Relaxed structures: Zn0.3125Cd0.6875Te/Hg0.375Zn0.125Cd0.5Te on Zn0.375Cd0.625Te(001)

Each layer is strained to the substrate's lattice, and an alloy is one quasirandom cell.

Bulk Hg0.375Zn0.125Cd0.5Te, strained in its (001) plane (8 Cd, 6 Hg, 16 Te and 2 Zn atoms), relaxed in r2SCAN+rVV10:
32
Lattice="8.9972 0 0 0 8.9972 0 0 0 13.2544" pbc="T T T"
Hg 0.046 0.018 0.828
Hg 4.453 0.014 0.828
Hg 0.046 4.483 0.828
Cd 4.453 4.478 0.829
Te 6.749 0.006 2.459
Te 6.744 4.497 2.455
Te 2.254 4.609 2.582
Te 2.249 8.893 2.585
Hg 2.25 2.252 4.128
Hg 6.748 2.251 4.137
Zn 2.248 6.75 4.15
Cd 6.748 6.749 4.153
Te 0.113 6.745 5.723
Te 4.384 6.748 5.725
Te 4.497 2.25 5.813
Te 0.002 2.257 5.807
Cd 0.046 4.519 7.461
Cd 4.453 4.517 7.457
Hg 0.047 8.982 7.458
Cd 4.453 8.979 7.454
Te 6.748 4.505 9.082
Te 6.741 8.988 9.087
Te 2.257 0.102 9.216
Te 2.25 4.392 9.211
Zn 2.249 2.247 10.777
Cd 6.747 2.248 10.777
Cd 2.251 6.745 10.758
Cd 6.746 6.746 10.762
Te 0.112 2.249 12.347
Te 4.384 2.251 12.351
Te 0.002 6.749 12.418
Te 4.497 6.737 12.426

A superlattice of the two layers (25 Cd, 11 Hg, 48 Te and 12 Zn atoms), relaxed in r2SCAN:
96
Lattice="8.9972 0 0 0 8.9972 0 0 0 39.1613" pbc="T T T"
Cd 4.525 4.532 0.71
Zn 8.988 4.514 0.728
Zn 4.509 8.988 0.719
Zn 8.985 8.987 0.728
Te 2.253 8.994 2.144
Te 6.744 0.062 2.225
Te 2.156 4.516 2.228
Te 6.85 4.438 2.313
Zn 6.762 2.23 3.802
Cd 2.24 2.231 3.852
Cd 2.235 6.782 3.874
Cd 6.764 6.776 3.914
Te 8.888 2.237 5.41
Te 4.61 2.252 5.387
Te 0.024 6.749 5.592
Te 4.477 6.748 5.563
Cd 0.016 0.059 7.182
Cd 4.478 0.061 7.175
Cd 0.016 4.43 7.19
Cd 4.481 4.439 7.183
Te 6.752 0.005 8.825
Te 2.239 0.121 8.908
Te 2.249 4.384 8.934
Te 6.746 4.497 8.852
Zn 2.231 2.239 10.509
Cd 6.777 2.237 10.514
Cd 2.221 6.764 10.499
Cd 6.779 6.764 10.511
Te 4.403 2.157 12.031
Te 0.102 2.252 12.118
Te 4.508 6.856 12.16
Te 8.989 6.744 12.253
Zn 0.004 0.048 13.639
Zn 4.5 0.055 13.638
Zn 0.005 4.449 13.646
Cd 4.512 4.461 13.647
Te 2.253 0.022 15.07
Te 6.751 0.137 15.114
Te 6.859 4.37 15.218
Te 2.15 4.487 15.172
Cd 6.772 6.785 16.698
Cd 2.234 2.22 16.827
Zn 6.769 2.221 16.791
Cd 2.233 6.788 16.772
Te 4.605 2.243 18.357
Te 8.895 2.223 18.401
Te 4.519 6.737 18.387
Te 8.983 6.773 18.433
Hg 0.003 0.006 20.148
Hg 0.006 4.493 20.092
Cd 4.503 4.487 20.076
Hg 4.498 8.992 20.083
Te 6.741 4.519 21.776
Te 2.262 4.602 21.803
Te 2.267 8.898 21.828
Te 6.732 8.977 21.802
Hg 2.253 2.258 23.383
Hg 6.744 2.255 23.436
Zn 2.251 6.744 23.399
Cd 6.745 6.74 23.508
Te 0.138 6.741 25.022
Te 4.358 6.743 25.029
Te 4.483 2.249 25.106
Te 0.015 2.255 25.093
Cd 0.054 4.512 26.765
Cd 4.444 4.511 26.761
Hg 0.06 8.985 26.762
Cd 4.445 8.98 26.758
Te 6.745 4.501 28.383
Te 6.742 8.983 28.394
Te 2.259 0.099 28.538
Te 2.251 4.386 28.525
Zn 2.25 2.248 30.1
Cd 6.736 2.247 30.093
Cd 2.256 6.736 30.077
Cd 6.735 6.738 30.079
Te 0.109 2.265 31.662
Te 4.379 2.253 31.688
Te 0 6.728 31.733
Te 4.493 6.727 31.766
Hg 0.056 0.018 33.365
Hg 4.431 0.013 33.427
Hg 0.06 4.479 33.435
Cd 4.437 4.472 33.444
Te 6.766 0.015 35.005
Te 6.746 4.478 35.055
Te 2.247 4.616 35.227
Te 2.213 8.882 35.179
Hg 2.212 2.231 36.739
Hg 6.786 2.224 36.735
Cd 6.777 6.766 36.697
Zn 2.206 6.769 36.807
Te 4.428 6.861 38.28
Te 4.507 2.154 38.379
Te 0.053 6.752 38.392
Te 8.989 2.252 38.48
